Relaxed structures: amorphous Mg61Al39 oxide

A learned potential made each cell by melting and quenching, and set its density. DFT then relaxed only the atoms.

A cell of the glass (Al14Mg22O43), relaxed in r2SCAN:
79
Lattice="9.6917 0 0 0 9.6917 0 0 0 9.6917" pbc="T T T"
O 0.693 6.027 0.103
Mg 9.455 4.316 0.18
O 8.038 2.386 0.265
O 8.957 8.899 0.272
Mg 8.021 7.141 0.48
Mg 6.603 3.921 0.815
O 4.433 0.507 0.895
Mg 8.007 0.629 1.148
O 3.126 3.082 1.106
Mg 3.992 6.143 1.229
Mg 1.038 0.198 1.269
Al 5.489 8.832 1.273
Al 0.937 6.688 1.692
O 1.736 8.186 1.72
O 5.223 4.808 1.778
O 0.425 3.763 1.948
Al 3.82 1.683 2.046
O 4.522 7.739 2.243
Al 2.091 3.919 2.327
O 8.972 6.873 2.325
O 6.829 9.253 2.267
O 2.318 5.699 2.466
O 9.342 0.827 2.648
O 2.436 0.933 2.826
Mg 2.994 8.714 3.001
O 5.129 2.124 3.119
Mg 8.953 2.731 3.053
Mg 8.396 8.625 3.26
O 7.425 3.931 3.625
Mg 5.339 4.14 3.557
Mg 8.461 5.653 3.768
O 2.734 3.705 3.975
Mg 5.362 7.458 3.966
Mg 1.008 1.07 4.317
Al 2.559 5.466 4.449
O 7.218 7.121 4.424
Al 5.601 1.222 4.552
O 4.318 5.887 4.695
O 0.731 5.99 4.68
O 4.733 9.371 4.681
O 2.425 8.096 4.827
O 7.285 1.064 5.037
O 0.008 2.778 4.979
O 9.461 8.943 5.015
Mg 7.738 3.07 5.392
Al 0.867 7.596 5.47
O 5.112 2.532 5.752
Mg 3.181 2.951 5.811
Al 3.385 9.203 5.833
O 2.377 0.997 5.948
Al 8.256 0.053 6.082
Mg 0.379 4.427 6.116
Al 7.309 6.771 6.128
O 8.21 5.256 6.25
O 2.418 4.959 6.362
Mg 4.093 6.15 6.765
O 7.371 8.422 6.863
O 5.953 6.401 7.188
O 0.895 7.48 7.199
O 4.018 8.265 7.222
O 7.25 2.859 7.268
O 9.161 0.816 7.41
Al 5.519 2.279 7.517
Mg 1.47 1.753 7.665
Al 5.789 8.428 7.828
O 5.496 0.567 7.895
Mg 6.935 4.814 7.92
O 3.389 2.521 7.954
O 0.265 3.363 8.071
Mg 1.731 6.022 8.22
Al 8.548 2.264 8.266
Mg 0.349 8.903 8.418
Mg 3.66 0.483 8.791
O 5.493 3.538 8.846
O 3.445 5.464 9.006
O 1.74 0.441 9.071
Al 3.782 3.749 9.224
O 6.059 8.003 9.527
O 7.734 5.24 9.618

A cell of the glass (Al14Mg22O43), relaxed in r2SCAN:
79
Lattice="9.6917 0 0 0 9.6917 0 0 0 9.6917" pbc="T T T"
O 0.387 2.178 0.238
O 7.931 0.15 0.345
Al 8.081 8.12 0.327
O 9.644 5.252 0.499
Mg 7.699 4.901 0.605
O 7.379 2.804 0.65
Al 0.877 6.715 0.751
Al 2.113 1.768 1.015
O 5.178 4.599 1.001
O 1.862 9.672 0.957
O 2.477 3.685 1.098
O 7.004 6.919 1.124
Mg 4.39 6.527 1.232
O 4.111 1.737 1.423
O 9.487 7.945 1.378
O 4.39 8.396 1.553
Al 4.104 3.457 1.797
O 2.285 6.496 1.835
Mg 0.222 0.106 2.12
Mg 2.597 8.441 2.313
Al 7.357 2.469 2.363
Mg 4.968 0.204 2.564
O 1.568 1.826 2.796
Mg 1.99 4.777 2.77
Al 6.858 7.206 2.866
O 8.459 1.237 3.124
O 8.008 3.911 3.085
O 6 1.803 3.238
O 3.822 4.029 3.463
O 5.432 6.371 3.478
O 6.53 8.828 3.533
Mg 0.073 2.67 3.652
O 8.223 6.706 3.873
O 1.244 8.888 3.866
O 0.631 4.573 4.129
Al 7.181 0.602 4.322
Al 8.595 5.059 4.269
O 3.819 9.35 4.45
Mg 2.169 1.044 4.498
Al 4.624 5.221 4.56
Mg 9.376 8.055 4.689
Mg 4.982 2.538 4.803
Mg 5.136 7.856 4.832
Mg 2.398 7.982 5.328
O 3.547 6.339 5.412
O 0.55 2.144 5.546
O 5.633 4.207 5.543
O 8.413 9.606 5.563
O 6.142 1.138 5.704
O 3.369 2.026 5.929
O 8.402 4.735 6.022
Mg 0.661 4.127 6.07
O 0.693 7.13 6.147
Mg 4.333 0.354 6.422
O 6.15 7.719 6.516
Al 9.389 1.044 6.579
Mg 6.935 3.465 6.89
Mg 7.404 6.271 7.059
O 3.194 8.491 7.145
Mg 6.978 9.534 7.089
Mg 2.711 6.3 7.448
Al 3.136 2.837 7.487
O 1.98 4.225 7.558
O 0.556 9.603 7.58
O 8.186 1.847 7.654
Al 0.258 7.872 7.662
O 4.758 3.238 8.149
Mg 4.884 7.936 8.054
O 5.384 0.114 8.176
O 8.313 7.643 8.284
O 6.884 4.919 8.397
O 2.793 1.639 8.744
Mg 2.183 9.417 8.708
O 4.276 6.211 8.75
O 1.433 7.243 8.824
Al 5.222 4.742 8.912
Mg 4.786 1.518 9.284
Al 8.463 1.696 9.445
Mg 1.1 3.927 9.414

A cell of the glass (Al14Mg22O43), relaxed in r2SCAN:
79
Lattice="9.6917 0 0 0 9.6917 0 0 0 9.6917" pbc="T T T"
O 5.684 2.471 0.051
Mg 7.555 1.891 0.282
Al 4.949 6.674 0.513
Al 3.188 9.276 0.526
O 7.253 9.547 0.551
Mg 2.933 4.406 0.707
O 9.647 1.988 0.769
O 0.859 4.786 0.978
O 1.548 9.055 1.116
Mg 9.133 9.105 1.07
Mg 1.527 6.872 1.241
Mg 4.624 1.848 1.598
O 3.494 6.072 1.745
Al 9.627 3.474 1.799
O 9.375 7.29 1.766
O 4.251 9.543 1.925
O 3.043 2.959 2.015
O 5.922 6.861 1.977
O 8.01 4.124 2.086
Mg 7.896 6.102 2.199
Mg 6.211 9.17 2.243
Mg 1.019 0.966 2.577
O 6.226 1.637 2.795
O 8.917 0.156 2.89
Al 4.661 6.001 3.191
O 0.758 2.889 3.253
Mg 6.547 3.551 3.339
Al 2.548 3.678 3.634
Mg 0.065 8.24 3.606
Mg 3.537 9.043 3.676
O 4.307 4.273 3.883
Mg 7.516 0.831 4.104
O 6.261 5.66 4.138
O 1.648 9.373 4.133
O 8.714 6.601 4.232
O 6.615 8.679 4.215
O 1.767 5.259 4.273
O 3.876 7.189 4.27
Al 7.097 7.08 4.744
Al 0.183 5.53 5.068
O 4.172 0.327 5.241
Mg 4.603 2.159 5.236
Mg 0.539 2.41 5.161
O 2.513 2.691 5.169
O 6.482 2.98 5.218
Al 2.682 6.605 5.461
O 8.589 1.402 5.627
Mg 5.372 4.71 5.717
O 9.217 4.06 5.787
Mg 2.371 0.043 6.022
O 0.948 6.854 5.984
Mg 5.208 8.631 6.114
O 6.742 7.107 6.447
Al 7.77 3.133 6.456
O 3.543 5.496 6.599
Mg 2.79 3.68 6.848
O 3.189 7.953 6.759
O 4.505 2.864 7.109
Al 8.962 0.8 7.24
O 1.031 0.915 7.233
O 6.761 4.52 7.291
Mg 0.358 7.508 7.704
O 5.891 9.57 7.678
Al 7.308 6.096 7.78
O 8.113 2.173 7.992
O 8.671 8.899 8.027
Al 3.362 6.702 8.076
O 8.984 5.868 8.216
Mg 4.83 1.333 8.295
O 1.703 3.719 8.443
Mg 5.406 3.883 8.506
Al 6.971 8.73 8.709
O 1.717 6.529 8.843
Al 0.675 5.053 8.911
Mg 1.421 1.827 9.001
O 4.324 5.368 9.114
O 6.538 7.009 9.091
O 3.206 1.058 9.314
O 3.936 7.896 9.396

A cell of the glass (Al14Mg22O43), relaxed in r2SCAN:
79
Lattice="9.6917 0 0 0 9.6917 0 0 0 9.6917" pbc="T T T"
O 1.253 0.111 0.127
Al 7.447 5.873 0.241
Mg 4.861 7.886 0.243
O 1.337 3.317 0.377
Al 1.73 8.171 0.457
O 3.906 4.705 0.668
Mg 0.33 1.646 0.811
O 5.949 1.919 1.116
O 8.914 5.395 1.073
Al 4.289 1.349 1.166
O 6.153 6.646 1.173
Al 2.615 3.885 1.501
O 8.694 8.473 1.568
O 4.446 9.329 1.638
Mg 5.498 4.682 1.92
O 2.111 7.844 2.149
O 3.368 2.44 2.2
Mg 0.199 6.828 2.234
Mg 9.346 3.96 2.357
O 1.579 4.995 2.415
Mg 6.989 7.884 2.463
O 9.346 1.885 2.695
O 7.165 3.78 2.733
Mg 7.077 1.774 2.923
Al 3.457 8.764 2.988
Mg 9.278 9.549 3.343
Mg 2.985 5.933 3.468
O 4.536 4.706 3.72
O 7.227 9.413 3.741
O 7.144 6.413 3.857
O 4.24 7.497 3.891
O 3.555 0.399 4.133
Mg 4.01 2.713 4.101
Al 7.525 4.726 4.139
O 0.099 7.672 4.057
O 9.232 4.314 4.373
Mg 0.334 2.472 4.53
Mg 5.403 6.247 4.825
Mg 5.443 9.541 4.849
O 5.845 1.894 4.882
O 0.412 0.574 5.121
O 2.235 2.889 5.135
Mg 7.964 7.758 5.054
O 2.234 5.871 5.326
Al 0.905 7.019 5.466
Mg 2.373 0.8 5.645
O 6.901 4.425 5.787
O 6.247 7.982 6.004
Al 6.76 2.681 6.181
Al 2.273 4.324 6.202
O 8.535 2.344 6.321
O 9.106 6.538 6.335
Mg 8.935 4.503 6.39
Al 9.512 0.898 6.787
O 1.442 7.979 6.846
O 3.675 9.639 6.959
O 3.551 4.015 7.339
Mg 3.356 7.636 7.254
O 0.916 4.346 7.432
O 1.427 1.318 7.483
O 8.814 9.186 7.62
Al 6.405 7.641 7.711
O 6.184 2.302 7.807
Al 9.543 7.548 7.797
Mg 5.088 0.756 8.012
O 4.965 6.661 8.001
Al 2.495 0.223 8.45
Mg 2.287 2.903 8.372
O 7.835 6.892 8.525
Mg 4.791 4.79 8.592
O 6.155 9.012 8.83
O 3.128 8.298 9.108
O 3.616 1.453 9.201
Mg 0.632 5.038 9.336
O 0.754 6.996 9.278
Al 6.89 2.599 9.438
O 6.641 4.362 9.468
Mg 8.065 9.404 9.518
O 8.356 1.693 9.563

A cell of the glass (Al14Mg22O43), relaxed in r2SCAN:
79
Lattice="9.6917 0 0 0 9.6917 0 0 0 9.6917" pbc="T T T"
O 8.383 1.476 0.199
O 0.214 6.523 0.39
O 3.918 8.795 0.372
O 2.146 1.94 0.472
O 7.432 4.075 0.648
Mg 6.001 5.436 0.657
O 0.248 3.764 0.81
O 1.014 9.149 0.761
Al 5.412 9.657 0.787
O 5.337 1.759 1.017
O 7.493 6.659 1.028
Mg 0.321 1.221 1.128
Al 8.804 5.221 1.158
Al 0.538 7.76 1.609
Mg 7.363 2.46 1.792
Mg 2.759 5.223 1.835
Mg 3.44 1.957 2.035
O 4.59 6.066 1.988
Mg 3.572 8.078 2.269
O 6.012 8.885 2.285
Al 7.293 7.66 2.446
O 1.9 6.983 2.453
O 9.07 1.59 2.832
O 2.378 3.534 2.814
O 8.958 8.352 2.844
O 9.305 5.304 2.911
O 3.434 0.237 3.086
Mg 0.377 3.415 3.051
O 7.23 3.729 3.349
Al 5.113 6.089 3.695
O 6.819 6.59 3.796
Al 8.767 0.23 3.94
Mg 5.195 9.643 4.095
Mg 0.833 6.599 4.159
O 4.615 4.551 4.36
Al 8.216 4.883 4.391
Mg 2.131 0.232 4.548
Al 5.99 3.487 4.545
O 4.259 7.372 4.517
O 5.577 1.847 4.626
Mg 2.864 3.783 4.686
O 7.279 9.402 4.793
O 0.236 0.519 5.208
O 9.605 3.801 5.16
O 1.792 8.092 5.196
O 2.569 1.998 5.437
O 8.96 6.267 5.358
O 2.056 5.412 5.512
Mg 7.466 7.561 5.512
O 6.875 4.469 5.732
Al 3.003 6.955 5.772
Mg 6.467 1.022 6.131
Mg 0.694 2.236 6.164
O 4.747 0.07 6.504
Al 0.259 5.202 6.58
Mg 0.721 8.786 6.749
Al 3.466 1.302 6.821
O 6.655 7.031 7.194
Al 6.829 5.284 7.279
O 0.735 6.778 7.441
O 2.123 0.343 7.503
O 3.606 6.767 7.452
O 7.204 1.934 7.685
O 4.008 2.698 7.743
O 0.838 3.464 7.778
O 8.479 5.075 7.848
Mg 5.109 8.2 7.79
O 8.749 8.998 7.772
Mg 3.833 4.713 7.866
O 5.66 4.725 8.488
Mg 8.68 7.104 8.456
Al 7.786 0.475 8.605
Mg 5.643 2.671 8.825
Mg 8.566 3.281 8.816
Mg 1.957 6.587 8.852
O 6.323 9.306 9.044
Mg 2.435 0.169 9.383
Al 1.611 3.448 9.399
O 2.701 4.86 9.524

A cell of the glass (Al14Mg22O43), relaxed in r2SCAN:
79
Lattice="9.6917 0 0 0 9.6917 0 0 0 9.6917" pbc="T T T"
O 0.463 1.152 0.28
Mg 5.505 2.421 0.284
O 2.08 4.351 0.333
Mg 6.896 9.649 0.334
Mg 4.094 5.125 0.449
Al 9.088 2.514 0.745
O 1.091 7.209 0.701
O 7.503 1.848 0.919
O 3.51 8.55 0.96
Al 3.706 0.571 1.177
Al 7.37 6.589 1.33
O 5.636 6.272 1.434
O 7.768 8.303 1.563
O 5.359 0.78 1.73
O 4.699 3.754 1.821
Mg 9.5 9.253 1.869
O 0.088 3.158 2.298
Mg 1.972 4.156 2.337
O 7.663 5.098 2.428
Al 1.589 6.934 2.417
O 2.805 1.258 2.539
Mg 4.553 7.536 2.456
Mg 7.012 1.331 2.696
O 3.146 6.177 2.724
Al 5.975 4.579 2.789
O 0.672 5.581 2.971
O 1.33 8.556 3.104
Mg 4.333 2.443 3.22
O 8.695 0.601 3.486
Al 9.025 4.599 3.511
O 6.279 2.866 3.674
Al 2.553 9.675 3.705
Mg 0.372 1.941 3.882
O 4.134 8.936 3.996
O 2.833 3.462 4.262
O 5.544 5.503 4.255
Mg 3.503 5.403 4.644
O 6.651 7.927 4.692
O 9.154 3.359 4.862
O 8.556 5.875 4.871
Mg 8.292 9.067 4.971
O 1.951 0.903 5.119
Al 6.845 6.253 5.22
Mg 7.377 2.495 5.275
Al 5.376 8.975 5.29
O 2.024 6.507 5.658
O 6.616 0.537 5.757
Al 2.641 2.496 5.779
Al 0.254 6.445 5.841
O 9.524 8.123 6.235
Mg 2.187 8.393 6.347
O 4.205 2.163 6.525
O 4.089 4.957 6.549
O 4.342 8.57 6.678
O 6.852 3.531 6.789
O 8.81 1.463 6.96
Mg 9.416 3.378 7.01
O 6.691 6.381 7.006
Al 5.114 3.621 7.111
O 1.725 3.152 7.152
Al 7.279 0.741 7.437
Mg 2.289 5.191 7.408
O 0.211 5.606 7.423
Mg 4.771 6.678 7.386
Mg 4.157 0.616 7.825
Mg 8.275 7.269 7.871
Mg 0.151 0.208 8.189
O 1.961 9.017 8.171
Mg 7.261 4.646 8.438
O 8.002 9.102 8.415
O 5.947 0.976 8.535
O 3.316 6.504 8.694
O 5.336 4.072 8.843
O 9.051 3.626 9.069
Mg 1.912 2.585 9.169
Al 2.442 7.85 9.422
O 3.539 1.57 9.463
O 8.079 6.137 9.491
Mg 0.287 5.377 9.557
